Relaxed structures: I41/amd TiO2(101) on P-3m1 HfSe2(0001)

4 cells of TiO2(101) on 6 of HfSe2(0001), with [010] along [11-20]; the film is strained by −0.8% and −4.8% in the plane and +3.0% along its normal. The learned potential PET-MAD placed the film on the substrate, for up to three pairs of terminations. DFT then relaxed up to 6 Å on each side of the interface, with the rest of the substrate held and the rest of the film rigid, and the same atoms of each slab alone.

The interface (24 Hf, 96 O, 48 Se and 48 Ti atoms), relaxed in r2SCAN+rVV10:
216
Lattice="3.7548 0 0 0 19.5104 0 0 0 60.48" pbc="T T F"
Se 1.875 1.083 7.901
Se 3.752 4.334 7.901
Se 1.875 7.586 7.901
Se 3.752 10.838 7.901
Se 1.875 14.09 7.901
Se 3.752 17.341 7.901
Hf 1.873 3.245 9.455
Hf 3.751 6.497 9.455
Hf 1.873 9.749 9.455
Hf 3.751 13.001 9.455
Hf 1.873 16.252 9.455
Hf 3.751 19.504 9.455
Se 3.753 2.17 11.006
Se 1.876 5.422 11.006
Se 3.753 8.673 11.006
Se 1.876 11.925 11.006
Se 3.753 15.177 11.006
Se 1.876 18.429 11.006
Se 1.877 1.084 14.112
Se 0 4.336 14.112
Se 1.877 7.587 14.112
Se 0 10.839 14.112
Se 1.877 14.091 14.112
Se 0 17.343 14.112
Hf 0 0 15.668
Hf 1.877 3.252 15.668
Hf 0 6.503 15.668
Hf 1.877 9.755 15.668
Hf 0 13.007 15.668
Hf 1.877 16.259 15.668
Se 0 2.168 17.223
Se 1.877 5.42 17.223
Se 0 8.671 17.223
Se 1.877 11.923 17.223
Se 0 15.175 17.223
Se 1.877 18.426 17.223
Se 1.877 1.084 20.302
Se 0 4.336 20.302
Se 1.877 7.587 20.302
Se 0 10.839 20.302
Se 1.877 14.091 20.302
Se 0 17.343 20.302
Hf 0 0 21.858
Hf 1.877 3.252 21.858
Hf 0 6.503 21.858
Hf 1.877 9.755 21.858
Hf 0 13.007 21.858
Hf 1.877 16.259 21.858
Se 0 2.168 23.413
Se 1.877 5.42 23.413
Se 0 8.671 23.413
Se 1.877 11.923 23.413
Se 0 15.175 23.413
Se 1.877 18.426 23.413
Se 0.007 4.295 26.437
Se 1.884 7.576 26.36
Se 1.884 1.034 26.535
Se 0.006 10.959 26.464
Se 1.884 14.137 26.707
Se 0.007 17.289 26.685
Hf 0.006 6.504 27.935
Hf 1.885 9.731 27.909
Hf 1.884 3.253 28.022
Hf 0.007 0.013 28.137
Hf 0.006 12.997 28.21
Hf 1.884 16.291 28.301
Se 0.007 8.668 29.443
Se 1.884 5.461 29.523
Se 0.007 2.234 29.612
Se 1.884 11.784 29.657
Se 1.885 18.508 29.744
Se 0.007 15.151 29.851
O 1.885 3.45 32.265
O 0.008 8.334 32.298
O 1.885 13.261 32.284
O 0.008 18.091 32.257
O 0.008 1.358 32.836
O 0.008 11.131 32.807
O 1.885 16.003 32.825
O 1.885 6.246 32.855
Ti 1.885 1.83 33.041
Ti 1.885 11.623 33.004
Ti 0.008 16.464 33.006
Ti 0.007 6.718 33.07
Ti 1.884 4.511 33.798
O 0.007 4.838 33.785
Ti 0.009 9.42 33.813
O 1.885 9.75 33.787
Ti 1.885 14.297 33.828
O 0.008 14.619 33.81
Ti 0.009 19.139 33.803
O 1.885 19.471 33.777
O 1.885 2.662 34.627
O 0.008 7.552 34.648
O 1.885 12.427 34.62
O 0.008 17.298 34.612
O 0.008 0.007 35.809
O 1.885 4.884 35.812
O 0.008 9.767 35.818
O 1.885 14.641 35.823
Ti 1.887 3.145 36.528
Ti 0.006 8.022 36.536
Ti 1.885 12.893 36.522
Ti 0.007 17.775 36.515
O 0.008 2.782 36.65
O 0.008 12.534 36.649
O 1.885 17.413 36.643
O 1.885 7.661 36.661
O 1.886 1.335 37.394
O 0.008 6.21 37.396
O 1.885 11.09 37.398
O 0.008 15.97 37.395
Ti 0.008 1.018 37.541
Ti 1.885 5.895 37.541
Ti 0.008 10.773 37.541
Ti 1.885 15.65 37.541
O 1.885 4.086 38.198
O 0.007 8.963 38.198
O 1.885 13.841 38.198
O 0.007 18.718 38.198
O 0.01 1.365 39.433
O 1.887 6.242 39.433
O 0.01 11.12 39.433
O 1.887 15.998 39.433
Ti 1.891 4.432 40.085
Ti 0.013 9.309 40.085
Ti 1.891 14.187 40.085
Ti 0.013 19.065 40.085
O 0.008 4.113 40.266
O 1.885 8.99 40.266
O 0.008 13.868 40.266
O 1.885 18.746 40.266
O 1.886 2.67 40.987
O 0.009 7.547 40.987
O 1.886 12.425 40.987
O 0.009 17.302 40.987
Ti 0.008 2.35 41.163
Ti 1.885 7.228 41.163
Ti 0.008 12.105 41.163
Ti 1.885 16.983 41.163
O 0.007 0.541 41.82
O 1.885 5.418 41.82
O 0.007 10.296 41.82
O 1.885 15.173 41.82
O 0.01 2.697 43.055
O 1.887 7.575 43.055
O 0.01 12.453 43.055
O 1.887 17.33 43.055
Ti 0.013 0.887 43.707
Ti 1.891 5.765 43.707
Ti 0.013 10.642 43.707
Ti 1.891 15.52 43.707
O 1.885 0.568 43.888
O 0.008 5.445 43.888
O 1.885 10.323 43.888
O 0.008 15.201 43.888
O 1.886 4.002 44.609
O 0.009 8.88 44.609
O 1.886 13.757 44.609
O 0.009 18.635 44.609
Ti 0.008 3.683 44.785
Ti 1.885 8.561 44.785
Ti 0.008 13.438 44.785
Ti 1.885 18.316 44.785
O 0.007 1.873 45.442
O 1.885 6.751 45.442
O 0.007 11.629 45.442
O 1.885 16.506 45.442
O 0.01 4.03 46.677
O 1.887 8.908 46.677
O 0.01 13.785 46.677
O 1.887 18.663 46.677
Ti 0.013 2.22 47.329
Ti 1.891 7.097 47.329
Ti 0.013 11.975 47.329
Ti 1.891 16.852 47.329
O 1.885 1.9 47.51
O 0.008 6.778 47.51
O 1.885 11.656 47.51
O 0.008 16.533 47.51
O 0.009 0.447 48.209
O 1.886 5.324 48.209
O 0.009 10.202 48.209
O 1.886 15.079 48.209
Ti 1.889 0.092 48.349
Ti 0.011 4.97 48.349
Ti 1.889 9.847 48.349
Ti 0.011 14.725 48.349
O 0.006 3.23 49.06
O 1.883 8.107 49.06
O 0.006 12.985 49.06
O 1.883 17.863 49.06
O 1.886 0.57 50.246
O 0.009 5.448 50.246
O 1.886 10.325 50.246
O 0.009 15.203 50.246
O 1.885 3.265 51.077
Ti 0.008 3.602 51.076
O 0.007 8.143 51.077
Ti 1.886 8.479 51.076
O 1.885 13.021 51.077
Ti 0.008 13.357 51.076
O 0.007 17.898 51.077
Ti 1.886 18.234 51.076
Ti 1.885 1.409 51.828
Ti 0.008 6.287 51.828
Ti 1.885 11.164 51.828
Ti 0.008 16.042 51.828
O 0.007 1.879 52.061
O 1.885 6.757 52.061
O 0.007 11.634 52.061
O 1.885 16.512 52.061
O 0.006 4.662 52.601
O 1.883 9.539 52.601
O 0.006 14.417 52.601
O 1.883 19.294 52.601

The strained slab of I41/amd TiO2(101) alone (96 O and 48 Ti atoms), relaxed in r2SCAN+rVV10:
144
Lattice="3.7548 0 0 0 19.5104 0 0 0 33.6" pbc="T T F"
O 1.887 3.434 6.628
O 0.009 8.312 6.628
O 1.887 13.19 6.628
O 0.009 18.067 6.628
O 0.009 1.345 7.189
O 1.887 6.222 7.189
O 0.009 11.1 7.189
O 1.887 15.977 7.189
Ti 1.886 1.823 7.405
Ti 0.009 6.7 7.405
Ti 1.886 11.578 7.405
Ti 0.009 16.456 7.405
Ti 1.887 4.501 8.156
O 0.009 4.827 8.15
Ti 0.009 9.379 8.155
O 1.887 9.705 8.15
Ti 1.887 14.256 8.155
O 0.009 14.582 8.15
Ti 0.009 19.134 8.155
O 1.887 19.46 8.15
O 1.887 2.654 8.991
O 0.009 7.532 8.991
O 1.887 12.409 8.991
O 0.009 17.287 8.991
O 0.01 0 10.173
O 1.887 4.878 10.173
O 0.01 9.755 10.173
O 1.887 14.633 10.173
Ti 1.888 3.142 10.889
Ti 0.01 8.02 10.889
Ti 1.888 12.897 10.889
Ti 0.01 17.775 10.889
O 0.01 2.777 11.014
O 1.887 7.655 11.014
O 0.01 12.532 11.014
O 1.887 17.41 11.014
O 1.888 1.329 11.759
O 0.01 6.207 11.759
O 1.888 11.085 11.759
O 0.01 15.962 11.759
Ti 0.01 1.014 11.9
Ti 1.887 5.892 11.9
Ti 0.01 10.769 11.9
Ti 1.887 15.647 11.9
O 1.887 4.082 12.558
O 0.009 8.96 12.558
O 1.887 13.837 12.558
O 0.009 18.715 12.558
O 0.012 1.361 13.793
O 1.889 6.239 13.793
O 0.012 11.116 13.793
O 1.889 15.994 13.793
Ti 1.893 4.428 14.445
Ti 0.016 9.306 14.445
Ti 1.893 14.183 14.445
Ti 0.016 19.061 14.445
O 0.01 4.109 14.626
O 1.888 8.987 14.626
O 0.01 13.864 14.626
O 1.888 18.742 14.626
O 1.888 2.666 15.347
O 0.011 7.544 15.347
O 1.888 12.421 15.347
O 0.011 17.299 15.347
Ti 0.01 2.347 15.522
Ti 1.887 7.224 15.522
Ti 0.01 12.102 15.522
Ti 1.887 16.98 15.522
O 0.009 0.537 16.18
O 1.887 5.415 16.18
O 0.009 10.292 16.18
O 1.887 15.17 16.18
O 0.012 2.694 17.415
O 1.889 7.571 17.415
O 0.012 12.449 17.415
O 1.889 17.327 17.415
Ti 0.016 0.883 18.067
Ti 1.893 5.761 18.067
Ti 0.016 10.639 18.067
Ti 1.893 15.516 18.067
O 1.888 0.564 18.248
O 0.01 5.442 18.248
O 1.888 10.319 18.248
O 0.01 15.197 18.248
O 1.888 3.999 18.969
O 0.011 8.876 18.969
O 1.888 13.754 18.969
O 0.011 18.631 18.969
Ti 0.01 3.679 19.144
Ti 1.887 8.557 19.144
Ti 0.01 13.434 19.144
Ti 1.887 18.312 19.144
O 0.009 1.87 19.802
O 1.887 6.747 19.802
O 0.009 11.625 19.802
O 1.887 16.503 19.802
O 0.012 4.027 21.037
O 1.889 8.904 21.037
O 0.012 13.782 21.037
O 1.889 18.659 21.037
Ti 0.016 2.216 21.689
Ti 1.893 7.094 21.689
Ti 0.016 11.971 21.689
Ti 1.893 16.849 21.689
O 1.888 1.897 21.87
O 0.01 6.774 21.87
O 1.888 11.652 21.87
O 0.01 16.53 21.87
O 0.011 0.443 22.569
O 1.888 5.321 22.569
O 0.011 10.198 22.569
O 1.888 15.076 22.569
Ti 1.891 0.088 22.708
Ti 0.013 4.966 22.708
Ti 1.891 9.844 22.708
Ti 0.013 14.721 22.708
O 0.008 3.226 23.419
O 1.886 8.104 23.419
O 0.008 12.981 23.419
O 1.886 17.859 23.419
O 1.888 0.567 24.605
O 0.011 5.444 24.605
O 1.888 10.322 24.605
O 0.011 15.199 24.605
O 1.887 3.262 25.436
Ti 0.011 3.598 25.436
O 0.01 8.139 25.436
Ti 1.888 8.476 25.436
O 1.887 13.017 25.436
Ti 0.011 13.353 25.436
O 0.01 17.895 25.436
Ti 1.888 18.231 25.436
Ti 1.887 1.406 26.188
Ti 0.01 6.283 26.188
Ti 1.887 11.161 26.188
Ti 0.01 16.038 26.188
O 0.01 1.875 26.421
O 1.887 6.753 26.421
O 0.01 11.631 26.421
O 1.887 16.508 26.421
O 0.008 4.658 26.961
O 1.885 9.536 26.961
O 0.008 14.413 26.961
O 1.885 19.291 26.961
